Relaxed point defects in Sr2GeSe4 (P21/m)

Each is one defect in a periodic cell, named by the atoms that it adds and removes. Nearby atoms may have rearranged, and its site needn't be the most stable one. Unless it was free, the lattice is the bulk crystal's, which may come from another functional.

One Se vacancy (Ge8Se31Sr16, charge +2), relaxed in r2SCAN+rVV10:
55
Lattice="-4.2716 6.9799 -8.1289 -4.2716 -6.9799 -8.1289 -14.0004 0 -0.2357" pbc="T T T"
Se -16.109 0.001 -14.334
Se -9.204 -0.024 -14.205
Se -19.456 1.539 -13.358
Se -12.542 1.726 -13.312
Sr -18.464 -1.647 -12.932
Sr -11.672 -1.414 -12.824
Sr -15.362 1.783 -11.809
Sr -8.313 1.772 -11.802
Se -14.378 -1.745 -11.362
Se -7.232 -1.218 -11.227
Se -17.594 -3.506 -10.457
Se -10.5 -3.517 -10.537
Se -17.684 3.49 -10.465
Se -10.638 3.405 -10.371
Se -17.602 0.082 -10.304
Se -10.598 0.065 -10.309
Ge -16.19 5.249 -9.96
Ge -9.132 -1.719 -9.934
Ge -16.19 -1.721 -9.847
Ge -9.144 5.087 -9.757
Se -13.783 -5.311 -9.012
Se -13.891 1.573 -8.971
Se -6.875 -5.241 -8.868
Sr -5.74 -1.958 -8.67
Sr -12.741 -1.727 -8.719
Sr -12.783 5.328 -8.743
Sr -5.623 5.459 -8.662
Sr -16.735 -5.2 -7.901
Sr -16.798 1.951 -7.879
Sr -9.887 -4.92 -7.821
Sr -10.005 1.698 -7.786
Se -15.766 5.19 -7.655
Se -15.698 -1.917 -7.565
Se -8.68 -1.675 -7.618
Se -8.342 4.478 -7.617
Ge -13.351 -5.255 -6.701
Ge -13.405 1.77 -6.68
Ge -6.377 -5.229 -6.576
Se -11.98 3.583 -6.254
Se -4.914 -0.054 -6.216
Se -12.046 -3.386 -6.145
Se -4.967 -3.437 -6.066
Se -11.982 -0.006 -6.112
Ge -6.311 1.716 -5.987
Se -5.071 3.597 -5.922
Se -15.239 1.899 -5.202
Se -8.335 1.211 -5.131
Sr -14.266 -1.653 -4.795
Sr -7.29 -1.867 -4.685
Sr -11.06 1.906 -3.674
Sr -3.869 1.39 -3.485
Se -10.083 -1.758 -3.295
Se -3.071 -1.784 -3.168
Se -13.259 0.126 -2.333
Se -6.195 -0.004 -1.986

One Se vacancy (Ge8Se31Sr16, charge +1, atomic moments summing to 0.6 μB), relaxed in r2SCAN+rVV10:
55
Lattice="-4.2716 6.9799 -8.1289 -4.2716 -6.9799 -8.1289 -14.0004 0 -0.2357" pbc="T T T"
Se -16.149 -0.039 -14.353
Se -9.212 -0.027 -14.195
Se -19.47 1.556 -13.354
Se -12.525 1.659 -13.299
Sr -18.499 -1.686 -12.926
Sr -11.563 -1.56 -12.799
Sr -15.323 1.735 -11.815
Sr -8.362 1.795 -11.795
Se -14.338 -1.751 -11.373
Se -7.205 -1.121 -11.133
Se -17.569 -3.532 -10.457
Se -10.406 -3.487 -10.477
Se -17.666 3.46 -10.458
Se -17.566 0.06 -10.354
Se -10.614 3.412 -10.341
Se -10.637 0.076 -10.243
Ge -16.157 -1.742 -9.88
Ge -16.185 5.225 -9.941
Ge -9.104 -1.644 -9.848
Ge -9.151 5.132 -9.756
Se -13.778 -5.241 -9.015
Se -13.906 1.754 -8.974
Se -6.899 -5.258 -8.899
Sr -12.725 -1.821 -8.732
Sr -12.775 5.208 -8.732
Sr -5.683 -1.912 -8.621
Sr -5.635 5.397 -8.609
Sr -16.75 -5.221 -7.9
Sr -16.833 1.877 -7.868
Sr -9.867 -5.015 -7.799
Sr -9.886 1.713 -7.685
Se -15.673 -1.869 -7.59
Se -8.462 4.677 -7.554
Se -15.744 5.264 -7.639
Se -8.647 -1.627 -7.543
Ge -13.364 -5.271 -6.7
Ge -13.423 1.755 -6.678
Ge -6.394 -5.246 -6.601
Ge -6.48 1.736 -6.54
Se -4.971 -0.059 -6.219
Se -12.009 -0.044 -6.183
Se -11.981 3.539 -6.185
Se -12.027 -3.425 -6.127
Se -4.991 -3.448 -6.066
Se -5.051 3.537 -6.048
Se -15.256 1.827 -5.19
Se -8.217 1.482 -4.957
Sr -14.271 -1.659 -4.789
Sr -7.256 -1.693 -4.66
Sr -4.06 1.467 -3.65
Sr -11.027 1.781 -3.692
Se -10.086 -1.802 -3.285
Se -3.064 -1.834 -3.137
Se -13.274 0.087 -2.32
Se -6.256 0.003 -2.025

One Sr vacancy (Ge8Se32Sr15, charge -2), relaxed in r2SCAN+rVV10:
55
Lattice="-4.2716 6.9799 -8.1289 -4.2716 -6.9799 -8.1289 -14.0004 0 -0.2357" pbc="T T T"
Se -9.21 -0.074 -14.359
Se -16.103 0.031 -14.285
Se -19.503 1.654 -13.36
Se -12.527 1.609 -13.251
Sr -18.571 -1.396 -12.906
Sr -11.474 -1.476 -12.831
Sr -15.273 1.908 -11.849
Se -14.267 -1.903 -11.402
Se -7.25 -2.128 -11.256
Se -17.629 -3.485 -10.522
Se -17.621 3.47 -10.501
Se -10.675 -3.462 -10.385
Se -17.46 0.082 -10.353
Se -10.406 0.132 -10.417
Se -10.685 3.534 -10.334
Ge -16.117 -1.787 -9.95
Ge -9.13 -1.735 -9.895
Ge -16.163 5.223 -9.901
Ge -9.18 5.23 -9.781
Se -13.955 -5.566 -8.97
Se -13.902 1.511 -8.986
Se -6.776 1.712 -8.869
Se -6.904 -5.033 -8.81
Sr -12.613 -1.531 -8.769
Sr -12.7 5.34 -8.707
Sr -5.751 -1.782 -8.569
Sr -5.752 5.101 -8.592
Sr -16.872 1.843 -7.863
Sr -9.733 1.797 -7.893
Sr -16.891 -5.094 -7.814
Sr -9.821 -4.975 -7.767
Se -15.582 -2.031 -7.685
Se -15.661 4.908 -7.623
Se -8.736 -1.712 -7.545
Se -8.674 5.002 -7.484
Ge -13.414 -5.272 -6.69
Ge -13.402 1.697 -6.688
Ge -6.38 1.689 -6.579
Ge -6.348 -5.231 -6.532
Se -12.079 -3.376 -6.268
Se -11.861 0.014 -6.151
Se -12.136 3.59 -6.182
Se -4.882 -0.046 -6.053
Se -5.036 -3.397 -5.997
Se -5.053 3.519 -5.942
Se -15.257 1.413 -5.268
Se -8.254 1.452 -5.147
Sr -14.303 -1.654 -4.807
Sr -7.217 -1.62 -4.649
Sr -10.994 1.87 -3.704
Sr -4.01 1.725 -3.508
Se -10.056 -1.851 -3.245
Se -3.03 -1.394 -3.042
Se -13.246 0.075 -2.235
Se -6.263 0.13 -2.043

One Sr vacancy (Ge8Se32Sr15, charge -1, atomic moments summing to 0.7 μB), relaxed in r2SCAN+rVV10:
55
Lattice="-4.2716 6.9799 -8.1289 -4.2716 -6.9799 -8.1289 -14.0004 0 -0.2357" pbc="T T T"
Se -16.103 0.008 -14.284
Se -9.206 -0.046 -14.281
Se -19.486 1.656 -13.355
Se -12.53 1.613 -13.235
Sr -18.55 -1.393 -12.91
Sr -11.506 -1.507 -12.836
Sr -15.292 1.916 -11.84
Se -14.273 -1.932 -11.388
Se -7.246 -2.11 -11.258
Se -17.649 -3.489 -10.522
Se -17.648 3.479 -10.474
Se -10.667 -3.465 -10.359
Se -17.45 0.092 -10.355
Se -10.476 0.099 -10.365
Se -10.605 3.521 -10.397
Ge -16.131 -1.795 -9.949
Ge -9.091 -1.74 -9.879
Ge -16.16 5.215 -9.89
Ge -9.11 5.245 -9.828
Se -13.921 -5.56 -8.969
Se -13.868 1.516 -8.983
Se -6.883 1.719 -8.882
Se -6.934 -5.137 -8.806
Sr -12.679 -1.576 -8.732
Sr -12.722 5.297 -8.695
Sr -5.691 -1.758 -8.583
Sr -5.717 5.221 -8.591
Sr -16.838 1.849 -7.861
Sr -16.868 -5.097 -7.807
Sr -9.846 -5.066 -7.755
Sr -9.804 1.838 -7.843
Se -15.633 -2.01 -7.67
Se -8.67 -1.748 -7.558
Se -15.662 4.918 -7.608
Se -8.67 5.084 -7.523
Ge -13.4 -5.277 -6.687
Ge -13.395 1.683 -6.679
Ge -6.414 1.709 -6.61
Ge -6.364 -5.222 -6.518
Se -12.048 -3.392 -6.264
Se -12.118 3.575 -6.176
Se -11.852 -0.003 -6.144
Se -4.905 -0.02 -6.073
Se -5.04 -3.378 -6.023
Se -5.061 3.535 -5.993
Se -15.243 1.402 -5.252
Se -8.262 1.511 -5.145
Sr -14.262 -1.675 -4.809
Sr -7.253 -1.612 -4.696
Sr -11.003 1.87 -3.684
Sr -4.005 1.743 -3.542
Se -10.049 -1.902 -3.233
Se -2.996 -1.319 -3.079
Se -13.218 0.084 -2.234
Se -6.315 0.083 -2.1

One interstitial Se atom (Ge8Se33Sr16, charge -2), loosely relaxed in r2SCAN+rVV10:
57
Lattice="-4.2716 6.9799 -8.1289 -4.2716 -6.9799 -8.1289 -14.0004 0 -0.2357" pbc="T T T"
Se -9.329 -0.019 -14.402
Se -16.347 -0.064 -14.29
Se -19.579 2.075 -13.46
Se -12.708 1.123 -13.273
Sr -18.347 -2.034 -12.85
Sr -11.422 -1.78 -12.799
Se -7.177 -1.856 -11.825
Sr -8.091 1.077 -11.757
Sr -15.35 1.711 -11.831
Se -14.228 -1.357 -11.438
Se -17.66 -0.033 -10.46
Se -17.568 3.407 -10.454
Se -17.169 -3.625 -10.402
Se -10.534 -3.526 -10.354
Se -10.511 0.012 -10.316
Se -10.703 3.499 -10.314
Ge -16.018 -1.642 -9.943
Ge -16.151 5.22 -9.913
Ge -9.164 5.184 -9.816
Ge -8.967 -1.782 -9.639
Se -13.779 -5.332 -9.054
Se -13.904 2.237 -9.048
Se -6.859 1.649 -8.942
Sr -12.522 -1.768 -8.835
Sr -6.056 -1.624 -8.756
Se -6.965 -4.799 -8.708
Sr -5.717 5.114 -8.708
Sr -12.814 5.306 -8.748
Sr -16.69 -5.683 -8.024
Sr -16.798 1.727 -7.931
Se -15.287 -1.129 -7.777
Sr -9.79 1.709 -7.844
Sr -9.89 -5.057 -7.731
Se -8.577 4.944 -7.566
Se -15.825 5.272 -7.52
Se -4.019 -3.135 -7.119
Se -8.983 -1.721 -7.002
Ge -13.352 1.825 -6.802
Ge -13.431 -5.227 -6.707
Ge -6.355 1.755 -6.629
Ge -6.591 -5.226 -6.419
Se -11.999 -0.029 -6.361
Se -11.997 -3.44 -6.209
Se -11.808 3.51 -6.224
Se -4.965 -0.048 -6.125
Se -4.915 3.531 -6.147
Se -15.151 1.754 -5.269
Se -5.34 -3.539 -5.225
Se -8.187 1.906 -5.121
Sr -14.327 -1.814 -4.898
Sr -7.332 -1.238 -4.569
Sr -11 1.461 -3.812
Sr -3.94 1.87 -3.557
Se -10.143 -1.722 -3.444
Se -3.066 -1.464 -3.159
Se -13.409 -0.031 -2.444
Se -6.207 0.118 -2.014

One interstitial Ge atom (Ge9Se32Sr16, charge +2), relaxed in r2SCAN+rVV10:
57
Lattice="-4.2716 6.9799 -8.1289 -4.2716 -6.9799 -8.1289 -14.0004 0 -0.2357" pbc="T T T"
Se -9.544 -0.058 -14.75
Se -16.254 -0.076 -14.407
Se -19.667 1.277 -13.349
Se -12.563 1.825 -13.125
Ge -7.794 -0.838 -13.004
Sr -18.369 -1.888 -12.931
Sr -11.615 -1.739 -12.881
Sr -15.342 1.592 -11.808
Sr -7.878 2.629 -11.548
Se -14.273 -1.451 -11.323
Se -9.508 0.024 -11.241
Se -6.983 -2.599 -11.07
Se -17.674 0.026 -10.456
Se -17.542 3.422 -10.478
Se -17.415 -3.564 -10.446
Se -10.619 -3.329 -10.274
Se -10.58 3.473 -10.347
Ge -16.222 5.28 -9.955
Ge -8.879 -1.826 -9.862
Ge -16.15 -1.675 -9.924
Ge -9.273 5.344 -9.736
Se -13.928 -5.006 -8.958
Se -13.856 1.984 -9.045
Se -7.086 -4.743 -8.778
Se -6.737 1.81 -8.818
Sr -5.751 4.878 -8.689
Sr -12.797 5.116 -8.738
Sr -12.883 -1.954 -8.635
Sr -5.57 -1.772 -8.486
Sr -16.889 -5.265 -7.94
Sr -16.81 1.705 -7.896
Sr -9.735 1.818 -7.809
Sr -9.974 -5.065 -7.69
Se -15.717 5.426 -7.654
Se -15.805 -1.568 -7.592
Se -8.697 -1.348 -7.594
Se -8.706 5.149 -7.5
Ge -13.338 1.783 -6.773
Ge -13.488 -5.324 -6.678
Ge -6.57 -5.101 -6.553
Ge -6.35 1.824 -6.49
Se -11.924 -0.056 -6.401
Se -11.847 3.494 -6.168
Se -12.221 -3.478 -5.978
Se -4.983 -3.457 -5.988
Se -5.013 -0.019 -6.003
Se -4.838 3.581 -5.946
Se -15.152 1.798 -5.265
Se -8.214 1.92 -5.084
Sr -14.276 -1.39 -4.844
Sr -7.331 -1.721 -4.654
Sr -11.044 1.526 -3.732
Sr -4.109 1.631 -3.513
Se -10.106 -1.536 -3.284
Se -3.089 -1.385 -3.056
Se -13.447 0.047 -2.299
Se -6.457 0.12 -2.089

One interstitial Ge atom (Ge9Se32Sr16, charge +1, atomic moments summing to 0.6 μB), relaxed in r2SCAN+rVV10:
57
Lattice="-4.2716 6.9799 -8.1289 -4.2716 -6.9799 -8.1289 -14.0004 0 -0.2357" pbc="T T T"
Se -9.534 -0.055 -14.703
Se -16.275 -0.035 -14.371
Se -19.82 1.063 -13.324
Se -12.56 1.822 -13.135
Sr -18.374 -1.859 -12.92
Sr -11.604 -1.761 -12.878
Ge -7.851 -0.734 -12.856
Sr -15.334 1.594 -11.818
Sr -7.95 2.546 -11.558
Se -14.245 -1.416 -11.299
Se -9.698 0.029 -11.083
Se -6.976 -2.571 -11.035
Se -17.552 3.428 -10.538
Se -17.397 -3.553 -10.425
Se -17.647 0.029 -10.415
Se -10.599 -3.404 -10.282
Se -10.623 3.48 -10.332
Ge -16.226 5.281 -9.981
Ge -16.121 -1.675 -9.902
Ge -8.91 -1.848 -9.845
Ge -9.258 5.318 -9.768
Se -13.92 2.125 -9.052
Se -13.852 -5.044 -9.008
Se -7.096 -4.764 -8.796
Se -6.723 1.771 -8.841
Sr -5.739 4.886 -8.69
Sr -12.808 5.244 -8.732
Sr -12.831 -2.021 -8.645
Sr -5.574 -1.766 -8.48
Sr -16.836 -5.313 -7.934
Sr -16.831 1.755 -7.894
Sr -9.73 1.801 -7.828
Sr -9.976 -5.13 -7.694
Se -15.765 5.432 -7.677
Se -15.749 -1.584 -7.575
Se -8.696 -1.374 -7.573
Se -8.685 5.131 -7.529
Ge -13.342 1.844 -6.805
Ge -13.503 -5.219 -6.629
Ge -6.567 -5.113 -6.574
Se -11.952 -0.011 -6.464
Ge -6.344 1.799 -6.502
Se -11.842 3.543 -6.192
Se -4.988 -3.459 -6.007
Se -12.052 -3.415 -5.997
Se -4.987 -0.038 -6.002
Se -4.894 3.583 -5.943
Se -15.144 1.807 -5.275
Se -8.222 1.823 -5.095
Sr -14.208 -1.42 -4.857
Sr -7.33 -1.733 -4.667
Sr -11.043 1.571 -3.747
Sr -4.059 1.623 -3.529
Se -10.104 -1.47 -3.297
Se -3.073 -1.444 -3.09
Se -13.45 0.06 -2.319
Se -6.413 0.111 -2.128

Se in place of one Sr atom (Ge8Se33Sr15, charge -2), loosely relaxed in r2SCAN+rVV10:
56
Lattice="-4.2716 6.9799 -8.1289 -4.2716 -6.9799 -8.1289 -14.0004 0 -0.2357" pbc="T T T"
Se -9.427 -0.112 -14.655
Se -16.158 -0.091 -14.46
Se -19.41 1.62 -13.404
Se -12.462 1.751 -13.336
Sr -18.5 -1.602 -12.975
Sr -11.441 -1.49 -12.795
Sr -15.235 1.582 -11.883
Se -7.907 1.115 -11.507
Se -14.361 -1.731 -11.43
Se -7.488 -1.146 -11.29
Se -17.625 -3.529 -10.451
Se -17.583 0.049 -10.451
Se -17.445 3.384 -10.478
Se -10.513 -3.557 -10.394
Se -10.499 3.374 -10.382
Se -10.948 0.002 -10.106
Ge -16.134 5.262 -9.95
Ge -16.187 -1.763 -9.938
Ge -9.157 5.17 -9.798
Ge -9.347 -1.641 -9.718
Se -13.852 -5.097 -9.072
Se -7.036 -4.692 -8.973
Se -13.984 1.953 -8.991
Sr -12.685 5.053 -8.763
Sr -12.801 -2.027 -8.737
Se -6.734 1.753 -8.717
Sr -5.79 -1.614 -8.583
Sr -5.745 4.789 -8.616
Sr -16.899 1.713 -7.855
Sr -16.831 -5.3 -7.819
Sr -9.856 -5.191 -7.814
Sr -9.691 1.731 -7.827
Se -15.66 5.367 -7.653
Se -15.697 -1.634 -7.638
Se -8.722 -1.475 -7.455
Se -8.679 5.07 -7.49
Ge -13.331 -5.24 -6.75
Ge -6.368 -5.137 -6.742
Ge -13.43 1.725 -6.711
Ge -6.322 1.8 -6.406
Se -12.064 -0.099 -6.265
Se -11.848 -3.473 -6.151
Se -4.938 -3.412 -6.154
Se -11.988 3.487 -6.15
Se -4.952 -0.083 -5.977
Se -4.838 3.558 -5.783
Se -15.26 1.737 -5.229
Se -8.218 1.632 -4.996
Sr -14.265 -1.878 -4.803
Sr -7.203 -1.835 -4.657
Sr -11.052 1.665 -3.726
Sr -4.019 1.476 -3.518
Se -10.025 -1.624 -3.279
Se -2.97 -1.462 -3.015
Se -13.356 -0.005 -2.34
Se -6.356 -0.016 -2.109

Se in place of one Sr atom (Ge8Se33Sr15, charge -4), relaxed in r2SCAN+rVV10:
56
Lattice="-4.2716 6.9799 -8.1289 -4.2716 -6.9799 -8.1289 -14.0004 0 -0.2357" pbc="T T T"
Se -9.346 -0.189 -14.521
Se -16.16 -0.053 -14.426
Se -12.51 1.523 -13.268
Se -19.769 1.792 -13.229
Sr -18.605 -1.378 -12.933
Sr -11.431 -1.807 -12.826
Sr -15.28 1.696 -11.878
Se -7.732 1.928 -11.541
Se -14.277 -1.368 -11.381
Se -7.263 -2.085 -11.228
Se -17.514 -3.552 -10.464
Se -17.625 0.029 -10.397
Se -10.595 3.452 -10.384
Se -10.527 -3.529 -10.276
Se -10.652 0.007 -10.342
Se -17.454 3.356 -10.323
Ge -16.122 -1.744 -9.979
Ge -16.15 5.267 -9.902
Ge -9.13 -1.674 -9.834
Ge -9.162 5.208 -9.835
Se -13.82 -4.922 -9.269
Se -6.912 1.732 -9.199
Se -13.995 2.084 -8.908
Se -7.031 -4.84 -8.831
Sr -12.674 -1.883 -8.765
Sr -12.648 5.125 -8.686
Sr -5.76 -1.781 -8.559
Sr -5.792 4.784 -8.615
Sr -16.803 -5.296 -7.858
Sr -16.871 1.519 -7.792
Sr -9.673 1.744 -7.834
Sr -9.886 -5.191 -7.737
Se -15.632 -1.572 -7.679
Se -15.583 5.625 -7.648
Se -8.685 -1.48 -7.496
Se -8.708 4.975 -7.517
Ge -13.51 -5.249 -6.823
Ge -6.389 -5.278 -6.617
Ge -13.439 1.732 -6.647
Ge -6.426 1.662 -6.623
Se -11.978 -0.055 -6.339
Se -11.937 -3.46 -6.165
Se -5.021 -3.475 -6.093
Se -12.104 3.544 -6.014
Se -4.836 3.455 -5.983
Se -4.927 -0.144 -5.934
Se -15.252 1.378 -5.193
Se -8.258 1.786 -4.935
Sr -14.373 -2.04 -4.812
Sr -7.219 -1.694 -4.659
Sr -11.036 1.519 -3.745
Sr -4.061 1.732 -3.53
Se -10.038 -1.796 -3.241
Se -2.968 -1.233 -2.962
Se -13.388 -0.059 -2.407
Se -6.355 0.039 -2.087

Se in place of one Sr atom (Ge8Se33Sr15, charge -1, atomic moments summing to 0.6 μB), loosely relaxed in r2SCAN+rVV10:
56
Lattice="-4.2716 6.9799 -8.1289 -4.2716 -6.9799 -8.1289 -14.0004 0 -0.2357" pbc="T T T"
Se -16.289 -0.145 -14.467
Se -9.395 -0.117 -14.364
Se -19.4 1.742 -13.439
Se -12.501 1.81 -13.28
Sr -18.483 -1.823 -13.012
Sr -11.519 -1.779 -12.775
Sr -15.286 1.484 -11.889
Se -14.391 -1.621 -11.422
Se -7.451 -1.2 -11.182
Se -7.817 1.089 -11.167
Se -17.718 -0.006 -10.528
Se -17.537 -3.588 -10.408
Se -17.388 3.368 -10.443
Se -10.397 -3.628 -10.273
Se -10.466 3.342 -10.343
Se -10.988 -0.066 -10.172
Ge -16.138 5.296 -9.986
Ge -16.214 -1.722 -9.941
Ge -9.151 5.194 -9.867
Ge -9.366 -1.644 -9.661
Se -13.894 -5.01 -9.085
Se -14.004 2.057 -9.021
Se -6.951 -4.803 -8.872
Sr -12.71 5.055 -8.809
Sr -12.834 -2.034 -8.73
Se -6.615 1.986 -8.724
Sr -5.663 5.039 -8.608
Sr -5.686 -1.788 -8.532
Sr -16.852 -5.389 -7.851
Sr -16.938 1.63 -7.905
Sr -9.692 1.695 -7.889
Sr -9.802 -5.468 -7.809
Se -15.745 -1.466 -7.652
Se -15.659 5.542 -7.7
Se -8.629 5.365 -7.574
Se -8.606 -1.3 -7.468
Ge -13.34 -5.23 -6.799
Ge -13.449 1.761 -6.758
Ge -6.351 -5.17 -6.596
Ge -6.358 1.839 -6.375
Se -12.226 -0.15 -6.262
Se -11.766 -3.542 -6.205
Se -11.877 3.43 -6.218
Se -4.858 -3.467 -6.056
Se -5.095 -0.094 -5.976
Se -4.794 3.533 -5.835
Se -15.294 2.093 -5.307
Se -8.284 2.014 -5.066
Sr -14.279 -2.134 -4.827
Sr -7.244 -2.038 -4.663
Sr -11.108 1.557 -3.771
Sr -3.937 1.436 -3.52
Se -10.041 -1.474 -3.324
Se -2.961 -1.509 -3.086
Se -13.451 -0.041 -2.408
Se -6.403 -0.045 -2.263

Se in place of one Ge atom (Ge7Se33Sr16, charge +2), relaxed in r2SCAN+rVV10:
56
Lattice="-4.2716 6.9799 -8.1289 -4.2716 -6.9799 -8.1289 -14.0004 0 -0.2357" pbc="T T T"
Se -16.269 -0.007 -14.414
Se -9.378 -0.033 -14.234
Se -12.511 2.081 -13.253
Se -19.41 1.273 -13.173
Sr -18.546 -1.859 -12.857
Sr -11.528 -1.814 -12.788
Sr -15.168 1.322 -11.799
Sr -8.348 1.836 -11.721
Se -14.333 -1.785 -11.356
Se -7.325 -1.435 -11.314
Se -17.354 3.421 -10.754
Se -17.622 -3.577 -10.387
Se -10.613 0.112 -10.396
Se -10.559 -3.502 -10.322
Se -10.576 3.453 -10.27
Se -17.497 -0.024 -10.211
Ge -9.169 -1.656 -9.862
Ge -16.294 5.306 -9.908
Ge -16.132 -1.88 -9.796
Ge -9.176 5.267 -9.757
Se -13.869 1.614 -8.979
Se -6.906 -4.967 -8.903
Se -6.764 1.821 -8.851
Sr -12.594 -1.551 -8.72
Sr -12.674 5.115 -8.73
Sr -5.802 -1.711 -8.608
Sr -5.784 5.043 -8.575
Sr -16.815 -5.395 -7.857
Sr -16.847 1.991 -7.93
Sr -9.78 -5.157 -7.788
Sr -9.735 1.683 -7.779
Se -15.739 5.081 -7.652
Se -15.363 -2.397 -7.625
Se -8.796 -1.58 -7.532
Se -8.732 5.376 -7.452
Ge -13.376 1.758 -6.703
Se -13.465 -5.167 -6.635
Ge -6.399 -5.138 -6.611
Ge -6.341 1.754 -6.535
Se -11.96 3.593 -6.253
Se -11.974 -3.424 -6.088
Se -4.882 -3.425 -6.11
Se -11.931 0.007 -6.105
Se -4.876 -0.029 -6.107
Se -4.945 3.557 -5.949
Se -15.219 1.771 -5.25
Se -8.18 1.644 -5.079
Sr -14.359 -1.444 -4.775
Sr -7.128 -1.706 -4.702
Sr -11.113 2.028 -3.814
Sr -4.041 1.644 -3.559
Se -3.084 -1.834 -3.114
Se -10.032 -0.875 -3.005
Se -13.561 0.025 -2.168
Se -6.319 0.056 -2.169
Se -9.711 0.895 -1.423

Se in place of one Ge atom (Ge7Se33Sr16, charge +1, atomic moments summing to 0.6 μB), relaxed in r2SCAN+rVV10:
56
Lattice="-4.2716 6.9799 -8.1289 -4.2716 -6.9799 -8.1289 -14.0004 0 -0.2357" pbc="T T T"
Se -16.396 0.022 -14.387
Se -9.391 -0.077 -14.27
Se -12.531 1.934 -13.256
Se -19.616 1.204 -13.23
Sr -18.565 -1.768 -12.867
Sr -11.523 -1.844 -12.784
Sr -15.246 1.409 -11.825
Sr -8.334 1.73 -11.723
Se -14.336 -1.748 -11.337
Se -7.351 -1.526 -11.273
Se -17.386 3.449 -10.745
Se -17.612 -3.559 -10.386
Se -10.606 0.075 -10.372
Se -10.555 -3.539 -10.263
Se -10.546 3.447 -10.277
Se -17.514 -0.006 -10.2
Ge -16.219 5.301 -9.935
Ge -16.134 -1.849 -9.792
Ge -9.17 -1.699 -9.796
Ge -9.153 5.269 -9.8
Se -13.936 -6.017 -9.295
Se -13.843 1.7 -8.998
Se -6.933 -4.913 -8.895
Se -6.781 1.946 -8.862
Sr -12.587 -1.597 -8.703
Sr -12.709 5.12 -8.72
Sr -5.785 -1.796 -8.599
Sr -5.747 5.034 -8.602
Sr -16.843 1.975 -7.926
Sr -16.827 -5.376 -7.828
Sr -9.811 -5.321 -7.805
Sr -9.745 1.735 -7.768
Se -15.74 4.991 -7.668
Se -15.411 -2.326 -7.596
Se -8.728 -1.46 -7.494
Se -8.678 5.486 -7.498
Se -13.469 -5.068 -6.754
Ge -13.364 1.821 -6.706
Ge -6.42 -5.182 -6.611
Ge -6.348 1.75 -6.556
Se -11.787 -3.401 -6.226
Se -11.931 3.631 -6.182
Se -4.918 -3.463 -6.059
Se -4.927 -0.057 -6.118
Se -11.929 0.054 -6.139
Se -4.931 3.529 -5.947
Se -15.222 1.731 -5.269
Se -8.181 1.718 -5.081
Sr -14.285 -1.451 -4.796
Sr -7.204 -1.762 -4.698
Sr -11.076 1.95 -3.728
Sr -4.03 1.616 -3.57
Se -3.042 -1.74 -3.138
Se -10.011 -0.975 -3.058
Se -13.485 0.036 -2.185
Se -6.328 0.03 -2.238

Ge in place of one Se atom (Ge9Se31Sr16, charge -2), relaxed in r2SCAN+rVV10:
56
Lattice="-4.2716 6.9799 -8.1289 -4.2716 -6.9799 -8.1289 -14.0004 0 -0.2357" pbc="T T T"
Se -9.19 -0.082 -14.288
Se -16.355 -0.09 -14.243
Se -19.58 1.796 -13.416
Se -12.552 1.387 -13.205
Sr -18.671 -1.714 -12.884
Sr -11.5 -1.811 -12.804
Sr -8.365 1.559 -11.763
Sr -15.397 1.323 -11.72
Se -14.178 -1.921 -11.452
Se -7.395 -2.045 -11.242
Se -17.344 3.525 -10.57
Se -17.496 -3.243 -10.483
Se -10.59 3.421 -10.39
Se -10.652 -3.633 -10.276
Se -10.575 -0.045 -10.294
Se -18.648 0.402 -10.154
Ge -16.063 5.413 -10.033
Ge -16.13 -1.273 -9.915
Ge -9.197 -1.861 -9.77
Ge -9.067 5.094 -9.765
Ge -6.512 1.976 -9.237
Se -13.811 -5.368 -8.963
Se -13.921 1.76 -9.05
Se -6.947 -5.158 -8.78
Sr -12.763 -1.848 -8.739
Sr -12.75 5.272 -8.73
Sr -5.502 5.088 -8.622
Sr -5.808 -1.991 -8.544
Sr -16.83 -4.991 -7.961
Sr -16.929 1.808 -7.949
Sr -9.683 1.61 -7.786
Sr -9.864 -5.074 -7.652
Se -15.698 5.23 -7.71
Se -15.615 -1.939 -7.587
Se -8.431 4.641 -7.561
Se -8.76 -1.749 -7.451
Ge -6.338 1.693 -6.805
Ge -13.394 1.771 -6.757
Ge -13.429 -5.207 -6.662
Ge -6.435 -5.315 -6.501
Se -11.939 3.543 -6.292
Se -11.996 -0.02 -6.226
Se -11.971 -3.463 -6.067
Se -4.878 -0.075 -6.113
Se -5.093 -3.477 -5.921
Se -4.962 3.472 -5.924
Se -15.234 1.9 -5.298
Se -8.128 1.573 -5.103
Sr -14.267 -1.654 -4.829
Sr -7.152 -1.445 -4.604
Sr -10.937 2.002 -3.724
Sr -4.051 1.644 -3.581
Se -9.931 -1.214 -3.288
Se -3.001 -1.536 -3.112
Se -13.296 0.193 -2.334
Se -6.172 -0.004 -1.894
